Relaxed structures from a DFT study of randomly placed interstitial O atoms in Rh (Fm-3m); 2.9 per 100 lattice sites

They can include metastable forms, forms that only their symmetry keeps from distorting, and reference structures, such as a clean host or a free molecule. Many lattices were held, and may come from another functional. Learned potentials proposed many of the starting structures, and made any amorphous part.

A periodic cell (6 O and 208 Rh atoms), relaxed in PBEsol with the lattice free:
214
Lattice="3.7995 -9.5069 9.5191 3.7969 -7.6102 -11.4266 13.3143 5.7144 0.0039" pbc="T T T"
O 4.803 -6.689 -10.516
Rh 13.22 -3.864 -9.611
Rh 11.382 -5.741 -9.537
Rh 17.069 -3.816 -9.537
Rh 15.186 -1.894 -9.547
Rh 5.855 -7.835 -9.396
Rh 7.457 -5.866 -9.361
Rh 9.643 -3.653 -9.368
Rh 3.939 -7.434 -7.775
Rh 15.016 -3.955 -7.803
Rh 13.137 -2.064 -7.788
Rh 15.333 0.203 -7.737
Rh 5.709 -9.583 -7.572
Rh 9.514 -9.516 -7.62
Rh 11.386 -7.617 -7.634
Rh 13.254 -5.758 -7.622
Rh 9.494 -5.732 -7.6
Rh 17.05 -5.672 -7.628
Rh 11.393 -3.864 -7.56
Rh 7.62 -3.779 -7.602
Rh 7.623 -7.67 -7.542
Rh 5.713 -5.64 -7.544
O 16.127 -2.845 -6.713
O 14.241 -0.96 -6.7
Rh 5.727 -11.459 -5.692
Rh 9.553 -11.358 -5.748
Rh 7.608 -9.521 -5.696
Rh 11.441 -9.461 -5.744
Rh 5.706 -7.602 -5.694
Rh 9.522 -7.61 -5.705
Rh 13.309 -7.596 -5.712
Rh 17.09 -7.598 -5.709
Rh 3.777 -5.697 -5.679
Rh 7.614 -5.699 -5.706
Rh 11.4 -5.716 -5.704
Rh 15.196 -5.701 -5.708
Rh 5.718 -3.779 -5.712
Rh 9.505 -3.809 -5.703
Rh 13.315 -3.806 -5.676
Rh 7.619 -1.894 -5.703
Rh 11.404 -1.906 -5.689
Rh 15.205 1.919 -5.671
Rh 17.247 -3.936 -5.571
Rh 13.152 0.146 -5.559
Rh 15.18 -1.905 -5.307
Rh 9.549 -13.247 -3.864
Rh 11.427 -11.344 -3.874
Rh 9.555 -9.484 -3.85
Rh 7.627 -11.399 -3.824
Rh 15.183 -11.405 -3.813
Rh 5.735 -9.507 -3.776
Rh 13.311 -9.481 -3.82
Rh 17.054 -9.511 -3.775
Rh 3.825 -7.599 -3.765
Rh 7.622 -7.588 -3.811
Rh 11.426 -7.59 -3.808
Rh 15.207 -7.599 -3.8
Rh 19.008 -7.621 -3.796
Rh 5.7 -5.661 -3.831
Rh 9.513 -5.703 -3.806
Rh 13.315 -5.706 -3.794
Rh 17.124 -5.737 -3.765
Rh 3.793 -3.788 -3.796
Rh 7.61 -3.802 -3.813
Rh 11.403 -3.81 -3.794
Rh 5.709 -1.92 -3.824
Rh 9.504 -1.913 -3.806
Rh 7.615 -0.011 -3.826
Rh 11.364 0.01 -3.76
Rh 13.287 1.939 -3.765
Rh 15.21 -3.866 -3.72
Rh 13.231 -1.902 -3.714
Rh 15.19 0.073 -3.712
Rh 9.674 -15.053 -2.086
Rh 11.356 -13.116 -2.073
Rh 7.771 -9.605 -2.04
Rh 5.584 -7.432 -2.006
Rh 5.718 -0.053 -1.963
Rh 7.611 -13.272 -1.947
Rh 15.173 -13.316 -1.945
Rh 5.704 -11.403 -1.91
Rh 9.531 -11.386 -1.921
Rh 13.32 -11.369 -1.933
Rh 17.084 -11.407 -1.905
Rh 11.42 -9.488 -1.904
Rh 15.195 -9.479 -1.903
Rh 18.996 -9.489 -1.916
Rh 9.538 -7.58 -1.916
Rh 13.308 -7.593 -1.9
Rh 17.099 -7.607 -1.894
Rh 3.767 -5.653 -1.884
Rh 7.624 -5.683 -1.91
Rh 11.419 -5.694 -1.896
Rh 15.202 -5.729 -1.867
Rh 1.875 -3.768 -1.881
Rh 5.706 -3.805 -1.902
Rh 9.517 -3.804 -1.903
Rh 13.301 -3.809 -1.875
Rh 17.11 -3.808 -1.879
Rh 3.803 -1.905 -1.91
Rh 7.608 -1.926 -1.918
Rh 11.377 -1.91 -1.878
Rh 15.205 -1.894 -1.881
Rh 9.486 -0.024 -1.913
Rh 13.286 0.011 -1.875
Rh 11.377 1.897 -1.896
Rh 13.281 3.788 -1.93
O 12.365 -14.284 -0.949
O 6.659 -8.559 -0.908
Rh 5.847 1.734 -0.167
Rh 15.185 -11.351 -0.062
Rh 7.534 -14.986 0.036
Rh 9.544 -13.265 -0.001
Rh 7.627 -11.394 -0.002
Rh 11.425 -11.378 0.013
Rh 9.54 -9.491 0.013
Rh 13.296 -9.495 0.003
Rh 17.107 -9.488 -0.005
Rh 3.787 -7.604 0.015
Rh 11.418 -7.592 0.004
Rh 15.19 -7.622 0.017
Rh 18.995 -7.512 -0.036
Rh 5.709 -5.687 0.008
Rh 9.561 -5.651 0.009
Rh 13.307 -5.701 0.01
Rh 17.049 -5.735 0.009
Rh 3.797 -3.802 -0.006
Rh 7.612 -3.807 -0.002
Rh 11.428 -3.789 0.008
Rh 15.197 -3.794 0.006
Rh 1.896 -1.904 -0.021
Rh 5.711 -1.922 -0.006
Rh 9.501 -1.919 0.004
Rh 13.304 -1.887 0.003
Rh 7.619 -0.067 -0.018
Rh 3.817 -0.024 -0.026
Rh 11.378 -0.016 -0.023
Rh 15.201 0.014 0.007
Rh 9.462 1.859 -0.033
Rh 13.285 1.909 -0.01
Rh 11.343 3.754 -0.004
Rh 7.791 -7.445 0.148
Rh 5.548 -9.679 0.157
Rh 7.642 -13.233 1.942
Rh 9.53 -11.377 1.904
Rh 7.631 -9.508 1.911
Rh 11.428 -9.49 1.921
Rh 15.199 -9.491 1.909
Rh 5.752 -7.606 1.868
Rh 9.567 -7.591 1.948
Rh 13.308 -7.591 1.912
Rh 17.084 -7.591 1.917
Rh 3.807 -5.704 1.887
Rh 7.645 -5.663 1.94
Rh 11.423 -5.691 1.909
Rh 15.183 -5.702 1.914
Rh 17.059 -3.858 1.914
Rh 1.88 -3.766 1.859
Rh 5.725 -3.821 1.906
Rh 9.519 -3.787 1.907
Rh 13.305 -3.789 1.91
Rh 3.858 -1.968 1.898
Rh 7.607 -1.911 1.898
Rh 11.4 -1.894 1.897
Rh 15.194 -1.894 1.899
Rh 5.7 -0.027 1.904
Rh 9.485 -0.027 1.892
Rh 13.258 0.012 1.856
Rh 11.354 1.839 1.852
Rh 5.694 -11.453 1.956
Rh 13.321 -11.363 1.95
Rh 3.948 -7.76 3.648
Rh 15.047 0.157 3.656
Rh 7.623 -11.405 3.824
Rh 5.743 -9.546 3.799
Rh 9.523 -9.506 3.807
Rh 13.314 -9.491 3.824
Rh 7.618 -7.608 3.799
Rh 11.428 -7.601 3.815
Rh 15.168 -7.561 3.821
Rh 5.73 -5.697 3.787
Rh 9.524 -5.692 3.811
Rh 13.289 -5.689 3.812
Rh 17.094 -5.697 3.83
Rh 3.822 -3.816 3.798
Rh 7.623 -3.777 3.807
Rh 11.395 -3.79 3.802
Rh 15.183 -3.803 3.819
Rh 9.514 -1.89 3.799
Rh 13.285 -1.9 3.8
Rh 11.398 0.004 3.808
O 2.827 -6.676 4.743
Rh 5.694 -11.407 5.715
Rh 7.619 -9.521 5.697
Rh 5.724 -7.619 5.698
Rh 9.519 -7.612 5.686
Rh 13.305 -7.597 5.712
Rh 7.625 -5.695 5.677
Rh 11.396 -5.709 5.699
Rh 15.184 -5.691 5.712
Rh 9.512 -3.778 5.692
Rh 13.237 -3.832 5.712
Rh 17.113 -3.799 5.716
Rh 11.402 -1.887 5.71
Rh 3.964 -5.574 5.81
Rh 15.046 -2.053 5.866
Rh 7.656 -7.608 7.541
Rh 5.708 -9.505 7.589
Rh 3.806 -7.609 7.606
Rh 11.429 -7.623 7.559
Rh 9.518 -5.685 7.568
Rh 13.274 -5.719 7.609
Rh 15.135 -3.855 7.621
Rh 16.942 -3.941 9.375

A periodic cell (6 O and 208 Rh atoms), relaxed in PBEsol with the lattice free:
214
Lattice="3.8086 -7.6072 -11.4155 -11.4215 3.8073 -7.6113 7.6121 11.4117 -3.8074" pbc="T T T"
Rh -3.798 1.908 -20.917
Rh -1.915 3.795 -20.911
Rh -0.001 5.718 -20.902
Rh -7.589 -3.79 -19.011
Rh -5.696 -1.898 -19.018
Rh -3.809 0.002 -19.025
Rh -1.899 1.887 -19.019
Rh -3.808 3.791 -19.017
Rh -0.015 3.802 -19.023
Rh -1.905 5.708 -19.025
Rh 1.885 5.713 -19.011
Rh -0.008 7.62 -19.021
Rh -5.73 -3.792 -17.121
Rh -7.602 -1.886 -17.106
Rh -3.812 -1.91 -17.128
Rh -5.716 0 -17.135
Rh -1.91 -0.003 -17.134
Rh -3.808 1.895 -17.134
Rh -0.009 1.89 -17.137
Rh 3.794 1.91 -17.115
Rh -1.924 3.799 -17.146
Rh 1.875 3.797 -17.118
Rh 5.713 3.816 -17.097
Rh -3.797 5.711 -17.134
Rh -0.019 5.698 -17.133
Rh 3.771 5.711 -17.094
Rh -1.904 7.605 -17.133
Rh 1.872 7.611 -17.13
Rh -0.02 9.511 -17.133
Rh 0.179 -3.662 -15.384
Rh -1.902 -1.938 -15.285
Rh 0.031 -0.027 -15.272
Rh -5.749 1.909 -15.276
Rh 1.88 1.877 -15.266
Rh -3.822 3.834 -15.271
Rh -0.065 3.794 -15.264
Rh 5.743 5.737 -15.252
Rh -3.843 -3.778 -15.223
Rh -5.722 -1.887 -15.216
Rh 1.973 -1.87 -15.232
Rh -7.62 0.013 -15.234
Rh -3.83 -0.001 -15.247
Rh 3.787 0.063 -15.216
Rh -1.921 1.895 -15.248
Rh 5.719 1.912 -15.209
Rh 3.805 3.808 -15.226
Rh 7.588 3.817 -15.151
Rh -1.928 5.699 -15.239
Rh 1.871 5.697 -15.243
Rh -3.791 7.601 -15.225
Rh -0.037 7.582 -15.242
Rh 3.743 7.676 -15.227
Rh -1.923 9.508 -15.246
Rh 1.823 9.486 -15.216
O -0.914 -4.719 -14.237
Rh -1.769 -0.172 -13.483
Rh -3.969 2.041 -13.479
Rh 1.74 3.657 -13.471
Rh 3.946 5.864 -13.48
Rh 1.849 7.561 -13.359
Rh -0.073 9.488 -13.359
Rh 1.938 -3.814 -13.312
Rh -3.879 -1.859 -13.325
Rh 0.058 -1.929 -13.338
Rh 3.777 -1.894 -13.27
Rh -5.748 0.014 -13.33
Rh 1.911 0.014 -13.325
Rh 5.706 0.043 -13.27
Rh -7.606 1.911 -13.336
Rh -0.04 1.863 -13.347
Rh 3.806 1.911 -13.32
Rh 7.579 1.901 -13.257
Rh -5.75 3.838 -13.336
Rh -1.914 3.807 -13.334
Rh 5.709 3.814 -13.311
Rh 9.519 3.847 -13.259
Rh -3.812 5.7 -13.333
Rh -0.034 5.699 -13.333
Rh 7.615 5.732 -13.311
Rh -5.69 7.594 -13.322
Rh -1.925 7.597 -13.329
Rh 5.748 7.652 -13.319
Rh -3.796 9.496 -13.323
Rh 3.782 9.471 -13.273
Rh -1.901 11.403 -13.333
Rh 0.181 -5.855 -13.165
Rh -2.059 -3.625 -13.173
O -2.864 0.937 -12.372
O 2.856 4.754 -12.374
Rh 1.721 9.337 -11.561
Rh -9.462 1.922 -11.471
Rh 1.961 -5.712 -11.369
Rh 0.027 -3.794 -11.41
Rh 3.815 -3.805 -11.406
Rh -1.901 -1.855 -11.37
Rh 1.896 -1.914 -11.422
Rh 5.71 -1.908 -11.419
Rh -7.626 0.002 -11.432
Rh 0.024 -0.007 -11.428
Rh 3.804 0.003 -11.411
Rh -5.733 1.908 -11.413
Rh 1.902 1.895 -11.422
Rh 5.739 1.869 -11.382
Rh -7.604 3.82 -11.424
Rh -3.823 3.8 -11.439
Rh 0.034 3.844 -11.41
Rh 7.611 3.818 -11.413
Rh -5.67 5.668 -11.409
Rh -1.935 5.685 -11.429
Rh 5.727 5.714 -11.413
Rh 9.525 5.726 -11.41
Rh -3.814 7.606 -11.415
Rh -0.106 7.583 -11.417
Rh 3.829 7.602 -11.404
Rh 7.633 7.614 -11.42
Rh -5.704 9.511 -11.406
Rh -1.895 9.478 -11.409
Rh -0.049 11.412 -11.417
Rh -1.907 13.321 -11.408
Rh -3.98 -0.139 -11.252
Rh -1.747 2.054 -11.292
Rh 3.962 3.656 -11.266
Rh 1.773 5.87 -11.264
Rh -3.669 11.269 -11.25
O 2.861 10.441 -10.506
Rh -3.803 1.954 -9.552
Rh 1.914 -3.796 -9.509
Rh 0.019 -1.88 -9.515
Rh 3.797 -1.901 -9.531
Rh -5.782 -0.012 -9.481
Rh -1.846 0.025 -9.538
Rh 1.916 -0.011 -9.527
Rh 5.712 -0.012 -9.524
Rh -7.624 1.899 -9.509
Rh 0.056 1.911 -9.5
Rh 3.814 1.856 -9.483
Rh -5.705 3.793 -9.512
Rh 1.923 3.802 -9.511
Rh 5.761 3.792 -9.487
Rh -9.456 3.851 -9.518
Rh -1.914 3.856 -9.499
Rh -7.582 5.677 -9.46
Rh -3.806 5.699 -9.509
Rh -0.042 5.732 -9.492
Rh 3.822 5.705 -9.507
Rh 7.64 5.694 -9.532
Rh -5.662 7.597 -9.466
Rh -1.929 7.6 -9.501
Rh 5.763 7.576 -9.518
Rh 1.885 7.651 -9.473
Rh -3.808 9.473 -9.465
Rh -0.034 9.49 -9.492
Rh -1.891 11.401 -9.457
Rh -0.073 13.338 -9.521
Rh 3.967 9.381 -9.376
Rh 1.717 11.507 -9.41
Rh -3.653 0.158 -7.773
Rh -0.009 3.837 -7.676
Rh 5.755 5.669 -7.664
Rh 1.717 13.228 -7.69
Rh -1.877 -1.902 -7.616
Rh 1.907 -1.9 -7.619
Rh 0.007 -0.006 -7.616
Rh 3.801 -0.014 -7.616
Rh -5.727 1.901 -7.623
Rh 1.916 1.857 -7.643
Rh 5.71 1.899 -7.612
Rh -1.867 1.952 -7.633
Rh -7.615 3.798 -7.6
Rh -3.808 3.802 -7.606
Rh 3.818 3.779 -7.633
Rh -5.707 5.699 -7.601
Rh -1.91 5.718 -7.608
Rh 1.893 5.718 -7.634
Rh -3.799 7.593 -7.594
Rh 0.001 7.616 -7.599
Rh 3.784 7.599 -7.629
Rh 7.651 7.61 -7.635
Rh -1.922 9.494 -7.593
Rh 1.893 9.526 -7.579
Rh 5.767 9.528 -7.593
Rh -0.064 11.384 -7.555
Rh 3.817 11.417 -7.606
Rh 1.751 3.658 -5.87
Rh 3.915 5.777 -5.864
Rh 5.63 7.506 -5.871
Rh 7.813 9.667 -5.866
Rh -1.844 3.817 -5.754
Rh -3.8 5.73 -5.753
Rh 1.914 -3.791 -5.715
Rh 0.014 -1.894 -5.719
Rh -1.896 0.008 -5.716
Rh 1.917 0.011 -5.724
Rh -3.809 1.903 -5.713
Rh -0.026 1.879 -5.744
Rh 3.814 1.907 -5.71
Rh -5.72 3.791 -5.731
Rh 0.009 5.723 -5.717
Rh -1.886 7.61 -5.719
Rh 1.898 7.625 -5.699
Rh 3.803 9.528 -5.702
Rh 5.77 11.379 -5.701
O 2.823 4.722 -4.715
O 6.703 8.605 -4.737
Rh 0.031 0.041 -3.852
Rh -1.881 1.895 -3.829
Rh 1.915 1.905 -3.809
Rh 0.003 3.799 -3.796
Rh 3.809 7.61 -3.799
Rh 3.97 3.648 -3.638
Rh 1.747 5.868 -3.642
Rh 5.565 9.66 -3.629
Rh 0.021 1.899 -1.903
Rh 1.904 3.797 -1.886

A periodic cell (6 O and 208 Rh atoms), relaxed in PBEsol with the lattice free:
214
Lattice="0.0137 7.6243 11.4198 0.0012 -11.4183 7.601 15.2204 0.0074 0.0134" pbc="T T T"
Rh 0.011 -1.899 1.915
Rh 3.815 -1.9 1.896
Rh 7.579 -1.909 1.9
Rh 11.411 -1.913 1.894
Rh 1.905 -0.005 1.89
Rh 5.688 0.007 1.886
Rh 9.492 0.003 1.906
Rh 13.312 -0.005 1.894
Rh 9.494 -1.958 3.742
Rh 11.361 -0.02 3.746
Rh 13.295 1.915 3.683
Rh 5.717 -5.706 3.81
Rh 0.017 -3.845 3.767
Rh 3.823 -3.809 3.808
Rh 7.608 -3.816 3.784
Rh 11.414 -3.822 3.781
Rh 1.947 -1.901 3.771
Rh 5.688 -1.905 3.79
Rh 13.318 -1.897 3.802
Rh 0.017 0.013 3.784
Rh 3.813 -0.005 3.806
Rh 7.55 -0.025 3.76
Rh 1.917 1.894 3.8
Rh 5.706 1.856 3.848
Rh 9.489 1.92 3.775
Rh 9.335 -0.171 5.521
Rh 13.169 0.176 5.534
Rh 11.527 2.12 5.468
Rh 13.313 -3.89 5.604
Rh 0.15 -2.035 5.562
Rh 1.863 -7.628 5.66
Rh 5.716 -7.615 5.694
Rh 9.505 -7.611 5.69
Rh 13.311 -7.61 5.706
Rh 0.005 -5.735 5.678
Rh 3.818 -5.722 5.695
Rh 7.653 -5.7 5.661
Rh 11.405 -5.727 5.685
Rh 1.951 -3.848 5.69
Rh 5.705 -3.777 5.665
Rh 9.518 -3.809 5.688
Rh 7.573 -1.951 5.686
Rh 3.81 -1.894 5.705
Rh 11.426 -1.935 5.688
Rh 1.928 0.018 5.706
Rh 5.723 -0.029 5.731
Rh 0.019 1.917 5.705
Rh 3.872 1.858 5.731
Rh 7.58 1.904 5.712
Rh 2.09 3.651 5.876
O 10.322 1.092 6.523
O 14.288 -0.867 6.687
Rh 3.654 -7.786 7.441
Rh 5.872 -5.556 7.452
Rh 11.258 3.661 7.482
Rh 7.592 -11.404 7.604
Rh 11.396 -11.373 7.647
Rh 1.863 -9.567 7.574
Rh 5.704 -9.529 7.592
Rh 9.5 -9.499 7.609
Rh 13.304 -9.504 7.601
Rh 7.609 -7.626 7.601
Rh 11.395 -7.601 7.584
Rh 15.219 -7.601 7.611
Rh 1.929 -5.732 7.593
Rh 9.486 -5.73 7.601
Rh 13.31 -5.693 7.586
Rh 0.103 -3.889 7.591
Rh 11.34 -3.855 7.586
Rh 3.82 -3.783 7.587
Rh 7.652 -3.769 7.603
Rh 13.361 -2.332 7.558
Rh 1.927 -1.884 7.605
Rh 5.716 -1.912 7.62
Rh 9.511 -1.902 7.609
Rh 3.838 -0.008 7.629
Rh 7.598 -0.019 7.62
Rh 11.429 0.031 7.601
Rh 5.731 1.906 7.636
Rh 13.358 1.954 7.623
Rh 0.043 3.823 7.625
Rh 7.558 3.877 7.644
Rh 2.016 1.92 7.695
Rh 3.883 3.827 7.67
Rh 0.201 0.189 7.789
Rh 9.287 2.055 7.789
O 4.775 -6.686 8.52
O 12.351 4.722 8.62
O 12.536 -1.024 8.686
Rh 0.008 -9.561 9.431
Rh 13.277 -7.578 9.435
Rh 7.632 -9.552 9.508
Rh 3.794 -9.527 9.507
Rh 11.388 -9.489 9.489
Rh 1.911 -7.616 9.495
Rh 9.499 -7.593 9.497
Rh 0.011 -5.71 9.492
Rh 7.6 -5.712 9.516
Rh 11.399 -5.689 9.487
Rh 5.745 -3.776 9.524
Rh 9.472 -3.838 9.527
Rh 1.9 -3.729 9.488
Rh 0.016 -1.895 9.498
Rh 3.847 -1.891 9.525
Rh 7.624 -1.887 9.523
Rh 5.723 0.007 9.537
Rh 9.496 0.011 9.543
Rh 1.96 3.857 9.54
Rh 0.028 5.721 9.527
Rh 3.833 5.735 9.53
Rh 7.608 5.747 9.539
Rh 3.728 -5.524 9.609
Rh 13.315 -3.863 9.574
Rh 1.999 -0.004 9.581
Rh 3.86 1.92 9.557
Rh 7.559 1.919 9.588
Rh 11.424 1.922 9.555
Rh 0.162 1.962 9.603
Rh 5.723 3.834 9.555
Rh 9.487 3.856 9.584
Rh 5.843 -7.777 9.656
Rh 11.264 -2.052 9.68
Rh 13.533 0.219 9.712
Rh 13.507 3.66 9.703
Rh 11.26 5.875 9.686
Rh 15.073 -7.757 11.235
Rh 11.418 -7.516 11.342
Rh 2.012 -5.514 11.325
Rh 3.815 -7.616 11.415
Rh 7.63 -7.609 11.442
Rh 5.721 -5.695 11.428
Rh 9.493 -5.7 11.422
Rh 13.32 -5.691 11.428
Rh 7.605 -3.798 11.428
Rh 15.209 -3.751 11.409
Rh 3.853 -3.728 11.45
Rh 1.937 -1.883 11.442
Rh 5.737 -1.878 11.437
Rh 13.323 -1.879 11.429
Rh 7.615 0.018 11.44
Rh 11.417 0.015 11.435
Rh 9.524 1.908 11.422
Rh 3.836 3.831 11.44
Rh 7.611 3.823 11.449
Rh 1.927 5.723 11.431
Rh 5.719 5.732 11.425
Rh 13.332 5.723 11.44
Rh 15.216 7.598 11.416
Rh 11.392 -3.833 11.466
Rh 9.469 -1.9 11.47
Rh 0.089 0.009 11.476
Rh 3.848 0.014 11.45
Rh 1.974 1.926 11.468
Rh 5.708 1.919 11.458
Rh 13.358 1.928 11.55
Rh 0.076 3.827 11.489
Rh 11.424 3.82 11.454
Rh 9.472 5.745 11.475
O 0.962 -6.717 12.36
Rh 5.709 -7.597 13.32
Rh 9.455 -7.567 13.29
Rh 13.379 -7.549 13.32
Rh 3.832 -5.696 13.325
Rh 7.597 -5.685 13.328
Rh 11.405 -5.687 13.329
Rh 1.942 -3.756 13.34
Rh 5.721 -3.78 13.332
Rh 9.501 -3.794 13.34
Rh 13.296 -3.718 13.312
Rh 0.019 -1.885 13.322
Rh 3.835 -1.87 13.34
Rh 7.609 -1.888 13.341
Rh 11.403 -1.879 13.325
Rh 1.942 0.008 13.345
Rh 5.732 0.018 13.343
Rh 9.509 0.014 13.332
Rh 13.325 -0.018 13.328
Rh 0.045 1.897 13.344
Rh 3.828 1.917 13.347
Rh 7.623 1.916 13.327
Rh 11.43 1.904 13.325
Rh 1.947 3.819 13.343
Rh 5.72 3.815 13.322
Rh 9.517 3.795 13.31
Rh 13.344 3.834 13.346
Rh 15.147 -5.501 13.429
Rh 13.417 -5.52 15.148
Rh 1.935 -5.688 15.231
Rh 5.716 -5.672 15.231
Rh 9.498 -5.68 15.23
Rh 3.815 -3.799 15.214
Rh 7.611 -3.781 15.229
Rh 11.394 -3.763 15.236
Rh 1.917 -1.881 15.218
Rh 5.717 -1.891 15.228
Rh 9.511 -1.882 15.228
Rh 13.316 -1.884 15.245
Rh 3.835 0.022 15.238
Rh 7.627 0.017 15.224
Rh 11.421 0.007 15.222
Rh 15.219 0.004 15.223
Rh 1.928 1.898 15.219
Rh 9.535 1.913 15.205
Rh 13.333 1.871 15.194
Rh 0.031 -3.729 15.25
Rh 1.909 -3.8 17.115
Rh 5.714 -3.789 17.119
Rh 9.476 -3.741 17.136
Rh 3.809 -1.94 17.075
Rh 7.603 -1.875 17.124
Rh 11.415 -1.88 17.132
Rh 15.219 -1.879 17.14
Rh 13.321 -3.771 17.157
Rh 3.81 -3.796 19.012
